Relaxed structures: Im-3m Nb(100) on Fm-3m TiC(100)

4 cells of Nb(100) on 5 of TiC(100), with [010] along [01-3]; the film is strained by +3.8% and +3.8% in the plane and −3.8% along its normal. The learned potential PET-MAD placed the film on the substrate, for up to three pairs of terminations. DFT then relaxed up to 6 Å on each side of the interface, with the rest of the substrate held and the rest of the film rigid, and the same atoms of each slab alone.

The interface (C30Nb28Ti30), relaxed in r2SCAN+rVV10:
88
Lattice="3.0589 6.1178 0 -6.1178 3.0589 0 0 0 35.84" pbc="T T F"
C -0.001 0 6.76
C -3.06 3.059 6.76
C -0.001 3.059 6.76
C -3.06 6.118 6.76
C -0.001 6.118 6.76
Ti -1.531 1.53 6.861
Ti -4.59 4.589 6.861
Ti -1.531 4.589 6.861
Ti 1.528 4.589 6.861
Ti -1.531 7.648 6.861
C -1.531 1.529 8.934
C -4.59 4.588 8.934
C -1.531 4.588 8.934
C 1.528 4.588 8.934
C -1.531 7.647 8.934
Ti -0.001 0.002 8.95
Ti -3.06 3.061 8.95
Ti -0.001 3.061 8.95
Ti -3.06 6.12 8.95
Ti -0.001 6.12 8.95
Ti -1.531 1.532 11.094
C -3.059 3.058 11.087
C 0 3.058 11.087
Ti -4.589 4.591 11.094
Ti -1.531 4.591 11.094
Ti 1.528 4.591 11.094
C -3.059 6.117 11.087
C 0 6.117 11.087
C 3.059 6.117 11.087
Ti -1.53 7.65 11.094
Ti -3.044 3.048 13.229
Ti -0.016 3.072 13.229
Ti -3.047 6.134 13.229
Ti 3.046 6.104 13.229
C -1.534 1.529 13.263
C -4.589 4.59 13.27
C -1.526 4.591 13.263
C 1.527 4.594 13.263
Ti -0.001 6.119 13.254
C -1.529 7.645 13.263
Ti -4.589 4.59 15.267
Ti -1.514 1.509 15.388
C -6.109 3.061 15.426
C -3.061 3.07 15.426
C 0 3.051 15.426
Ti -1.546 4.612 15.389
Ti 1.507 4.574 15.388
C -3.069 6.118 15.426
Ti -1.508 7.665 15.389
C -0.001 6.119 15.472
Ti -2.978 3.033 17.474
Ti -0.081 3.088 17.474
Ti -3.033 6.2 17.474
Ti -3.088 9.098 17.474
Ti -0.001 6.12 17.599
C -1.487 1.517 17.664
C 1.515 4.548 17.663
C -1.572 4.604 17.664
C -1.516 7.692 17.665
C -4.591 4.594 19.072
Nb -0.796 1.188 19.73
Nb -4.244 2.268 19.73
Nb 1.182 3.858 19.73
Nb -2.265 4.938 19.73
Nb -0.001 6.124 21.305
Nb -1.531 3.065 21.427
Nb -4.589 4.594 21.442
Nb -3.061 7.653 21.427
Nb -0.796 0.807 22.959
Nb -3.858 2.27 22.959
Nb 0.799 3.864 22.958
Nb -2.261 5.327 22.958
Nb -1.528 3.068 24.496
Nb -4.587 4.598 24.496
Nb 0.002 6.127 24.496
Nb -3.057 7.657 24.496
Nb -0.761 0.775 26.093
Nb -3.82 2.304 26.093
Nb 0.768 3.834 26.093
Nb -2.291 5.363 26.093
Nb -1.53 3.065 27.722
Nb -4.589 4.595 27.722
Nb 0 6.124 27.722
Nb -3.059 7.654 27.722
Nb -0.768 0.765 29.091
Nb -3.827 2.294 29.091
Nb 0.762 3.824 29.091
Nb -2.297 5.353 29.091

The strained slab of Im-3m Nb(100) alone (Nb28), relaxed in r2SCAN+rVV10:
28
Lattice="3.0589 6.1178 0 -6.1178 3.0589 0 0 0 22.4" pbc="T T F"
Nb -0.766 0.772 6.672
Nb -3.824 2.301 6.671
Nb 0.763 3.829 6.672
Nb -2.296 5.36 6.672
Nb -1.529 3.068 8.002
Nb -4.588 4.597 8.002
Nb 0.001 6.127 8.002
Nb -3.058 7.657 8.001
Nb -0.761 0.777 9.649
Nb -3.819 2.307 9.648
Nb 0.769 3.838 9.649
Nb -2.289 5.368 9.649
Nb -1.52 3.077 11.197
Nb -4.579 4.606 11.197
Nb 0.009 6.136 11.197
Nb -3.05 7.665 11.197
Nb -0.754 0.784 12.794
Nb -3.813 2.313 12.794
Nb 0.775 3.843 12.794
Nb -2.284 5.372 12.794
Nb -1.523 3.074 14.423
Nb -4.582 4.603 14.423
Nb 0.007 6.133 14.423
Nb -3.052 7.662 14.423
Nb -0.76 0.773 15.792
Nb -3.819 2.303 15.792
Nb 0.769 3.832 15.792
Nb -2.29 5.362 15.792
